Relaxed point defects in IrCo3Mn2Si2 (Pn-3m)

Each is one defect in a periodic cell, named by the atoms that it adds and removes. Nearby atoms may have rearranged, and its site needn't be the most stable one. Unless it was free, the lattice is the bulk crystal's, which may come from another functional.

Cu in place of one Mn atom (Co24CuIr8Mn15Si16, net moment 77.8 μB), relaxed in r2SCAN:
64
Lattice="5.7199 -5.7199 -5.7199 5.7199 5.7199 -5.7199 5.7199 5.7199 5.7199" pbc="T T T"
Co 8.582 0.001 -8.577
Mn 10.016 1.432 -7.151
Mn 7.154 -1.431 -7.146
Si 7.154 1.432 -7.148
Co 5.731 -2.861 -5.711
Ir 5.721 0.003 -5.721
Co 8.584 0.004 -5.72
Co 5.721 2.862 -5.721
Co 8.585 2.861 -5.719
Co 11.442 2.863 -5.717
Mn 4.296 -1.43 -4.288
Si 7.158 -1.403 -4.284
Si 4.293 1.431 -4.288
Mn 7.154 1.432 -4.289
Si 10.013 1.433 -4.289
Mn 4.299 4.297 -4.29
Si 7.15 4.268 -4.292
Mn 10.011 4.295 -4.289
Si 12.873 4.292 -4.288
Ir 2.862 -2.855 -2.855
Co 5.727 -2.866 -2.867
Co 2.865 0.002 -2.86
Co 5.722 0.004 -2.858
Co 8.587 0.002 -2.856
Ir 2.867 2.865 -2.86
Co 5.723 2.86 -2.857
Ir 8.587 2.861 -2.856
Co 11.443 2.863 -2.86
Co 5.73 5.729 -2.862
Co 8.577 5.725 -2.866
Co 11.445 5.72 -2.858
Mn 1.432 -1.422 -1.423
Si 4.294 -1.428 -1.428
Mn 7.155 -1.433 -1.434
Mn 4.291 1.432 -1.426
Si 7.153 1.433 -1.429
Mn 10.019 1.431 -1.423
Si 4.294 4.292 -1.428
Mn 7.154 4.295 -1.431
Si 10.014 4.292 -1.429
Si 7.158 7.156 -1.404
Mn 10.009 7.153 -1.434
Ir 0.032 0.031 0.031
Co 2.86 0.01 0.01
Ir 5.725 -0.001 -0.002
Co 8.584 -0.001 -0.002
Co 2.858 2.855 0.005
Co 5.726 2.863 0
Co 8.582 2.864 0.001
Ir 5.721 5.719 0.002
Co 8.584 5.721 0.003
Co 8.587 8.585 0.001
Cu 1.434 1.432 1.431
Si 4.319 1.436 1.435
Mn 7.154 1.432 1.431
Si 9.989 1.428 1.428
Mn 4.289 4.287 1.433
Si 7.154 4.292 1.431
Mn 7.154 7.152 1.431
Ir 2.836 2.833 2.832
Co 5.724 2.865 2.864
Co 5.721 5.719 2.862
Si 4.294 4.292 4.292
Si 7.15 7.148 4.267

Cu in place of one Co atom (Co23CuIr8Mn16Si16, net moment 82 μB), relaxed in r2SCAN:
64
Lattice="5.7199 -5.7199 -5.7199 5.7199 5.7199 -5.7199 5.7199 5.7199 5.7199" pbc="T T T"
Co 8.579 -0.001 -8.578
Co 11.444 0.033 -8.578
Mn 7.149 -1.434 -7.148
Si 7.149 1.433 -7.15
Mn 9.978 1.408 -7.123
Co 5.724 -2.858 -5.687
Ir 5.723 0.003 -5.719
Co 8.586 0.005 -5.721
Co 5.724 2.862 -5.72
Co 8.579 2.862 -5.716
Co 11.444 2.862 -5.75
Si 7.223 -1.379 -4.338
Si 4.299 1.437 -4.287
Mn 7.149 1.431 -4.283
Si 10.019 1.434 -4.283
Mn 12.869 1.438 -4.289
Mn 4.299 4.293 -4.283
Si 7.149 4.287 -4.287
Mn 10.019 4.286 -4.289
Si 12.869 4.291 -4.283
Ir 2.888 -2.858 -2.859
Cu 5.724 -2.858 -2.859
Ir 8.56 -2.858 -2.858
Co 2.859 0.005 -2.859
Co 5.724 -0.029 -2.858
Co 8.588 0.005 -2.858
Ir 2.864 2.862 -2.859
Co 5.724 2.862 -2.858
Ir 8.584 2.862 -2.859
Co 11.444 2.862 -2.859
Co 8.588 5.719 -2.859
Co 11.444 5.723 -2.859
Mn 1.433 -1.431 -1.431
Si 4.224 -1.379 -1.379
Mn 7.189 -1.403 -1.404
Mn 4.299 1.431 -1.434
Si 7.149 1.437 -1.43
Mn 10.019 1.438 -1.428
Si 12.869 1.434 -1.434
Si 4.299 4.287 -1.43
Mn 7.149 4.293 -1.434
Si 10.019 4.291 -1.434
Si 7.223 7.103 -1.379
Mn 10.014 7.155 -1.431
Ir 0.005 0.002 0.001
Co 2.861 0.005 0.004
Ir 5.724 0.003 0.002
Co 8.581 -0.001 -0.002
Co 2.868 2.862 -0.001
Co 5.724 2.862 0.003
Co 8.579 2.862 -0.001
Ir 5.723 5.722 0.002
Co 8.586 5.719 0.004
Co 8.588 8.582 0.004
Mn 1.47 1.407 1.407
Si 4.299 1.433 1.433
Mn 7.153 1.435 1.434
Si 9.944 1.383 1.382
Mn 4.295 4.289 1.434
Si 7.149 4.291 1.433
Mn 9.978 4.317 1.407
Co 5.724 2.862 2.861
Co 5.724 5.721 2.861
Si 4.299 4.291 4.29

Cu in place of one Ir atom (Co24CuIr7Mn16Si16, net moment 81.8 μB), relaxed in r2SCAN:
64
Lattice="5.7199 -5.7199 -5.7199 5.7199 5.7199 -5.7199 5.7199 5.7199 5.7199" pbc="T T T"
Co 8.59 0.003 -8.585
Mn 7.156 -1.427 -7.151
Si 7.154 1.429 -7.148
Mn 10.011 1.435 -7.148
Co 5.724 -2.871 -5.718
Ir 5.724 0.002 -5.718
Co 8.584 0.002 -5.718
Co 5.724 2.876 -5.719
Co 8.577 2.869 -5.717
Co 11.444 2.862 -5.719
Si 4.277 -4.271 -4.272
Mn 4.291 -1.427 -4.286
Si 7.154 -1.425 -4.289
Si 4.294 1.429 -4.289
Mn 7.156 1.432 -4.286
Si 10.014 1.432 -4.291
Mn 4.325 4.323 -4.32
Si 7.17 4.276 -4.272
Mn 10.014 4.289 -4.286
Si 12.871 4.292 -4.289
Co 5.723 -2.864 -2.865
Co 2.857 0.003 -2.852
Co 5.724 0.002 -2.859
Co 8.59 0.001 -2.852
Ir 2.879 2.877 -2.874
Co 5.725 2.869 -2.865
Co 11.445 2.855 -2.852
Co 5.724 5.722 -2.872
Co 8.577 5.721 -2.865
Co 11.444 5.722 -2.859
Ir 2.849 -2.843 -2.843
Ir 8.599 2.847 -2.843
Mn 1.403 -1.397 -1.398
Si 4.297 -1.428 -1.428
Mn 7.153 -1.43 -1.431
Si 1.45 1.448 -1.445
Mn 4.294 1.435 -1.431
Si 7.151 1.432 -1.428
Mn 10.045 1.401 -1.397
Si 4.294 4.292 -1.426
Mn 7.156 4.289 -1.428
Si 10.014 4.295 -1.428
Si 7.154 7.152 -1.426
Mn 10.011 7.151 -1.431
Cu 0.004 0.002 0.001
Co 2.851 0.002 0.002
Ir 5.724 0.002 0.001
Co 8.597 0.002 0.001
Co 2.857 2.856 0
Co 5.724 2.862 0.001
Co 8.59 2.855 0.002
Ir 5.724 5.722 0.001
Co 8.584 5.722 0.001
Co 8.59 8.589 0
Mn 1.403 1.401 1.4
Si 4.297 1.432 1.431
Mn 7.153 1.435 1.434
Mn 4.291 4.29 1.431
Si 7.154 4.292 1.429
Mn 7.156 7.154 1.431
Ir 2.849 2.847 2.846
Co 5.723 2.869 2.868
Co 5.724 5.722 2.875
Si 4.277 4.276 4.275

Cu in place of one Si atom (Co24CuIr8Mn16Si15, net moment 77.4 μB), relaxed in r2SCAN:
64
Lattice="5.7199 -5.7199 -5.7199 5.7199 5.7199 -5.7199 5.7199 5.7199 5.7199" pbc="T T T"
Co 8.58 -0.001 -8.577
Mn 7.15 -1.429 -7.151
Mn 10.009 1.43 -7.149
Co 8.581 0 -5.723
Co 5.759 2.829 -5.681
Co 8.583 2.86 -5.721
Co 11.437 2.861 -5.72
Mn 4.289 -1.429 -4.29
Si 7.149 -1.426 -4.29
Mn 7.15 1.43 -4.29
Si 10.01 1.424 -4.284
Si 7.15 4.286 -4.29
Mn 10.011 4.289 -4.29
Si 12.875 4.29 -4.296
Ir 2.863 -2.857 -2.857
Co 5.715 -2.857 -2.857
Co 2.863 -0.001 -2.86
Co 5.717 0 -2.859
Co 8.541 0.031 -2.899
Ir 2.863 2.863 -2.857
Co 5.719 2.86 -2.857
Ir 8.583 2.863 -2.857
Co 11.439 2.863 -2.86
Co 5.717 5.717 -2.855
Co 8.582 5.715 -2.857
Co 11.439 5.717 -2.859
Si 4.29 -1.43 -1.43
Mn 7.193 -1.428 -1.428
Mn 4.291 1.43 -1.431
Si 7.156 1.424 -1.43
Mn 10.008 1.386 -1.432
Si 4.29 4.29 -1.43
Mn 7.15 4.289 -1.429
Si 10.01 4.29 -1.43
Si 7.149 7.149 -1.426
Mn 10.012 7.193 -1.428
Si 12.864 7.156 -1.43
Ir 0.034 0.034 0.034
Co 2.865 -0.002 -0.002
Ir 5.717 -0.003 -0.003
Co 8.549 0.039 0.039
Co 2.862 2.862 -0.005
Co 5.72 2.861 -0.003
Co 8.58 2.863 -0.001
Co 11.437 2.865 -0.002
Ir 5.717 5.717 -0.003
Co 8.581 5.717 0
Ir 11.437 5.717 -0.003
Co 8.541 8.541 0.031
Mn 1.43 1.43 1.43
Si 4.294 1.43 1.43
Mn 7.15 1.43 1.43
Si 10.006 1.43 1.43
Si 7.144 4.29 1.436
Mn 7.15 7.15 1.43
Si 10.01 7.156 1.424
Mn 10.008 10.008 1.386
Mn 4.292 4.292 1.474
Ir 2.826 2.826 2.826
Co 5.751 2.821 2.821
Co 5.759 5.759 2.829
Cu 4.29 4.29 4.29
Mn 7.106 4.288 4.288
Si 7.15 7.15 4.286
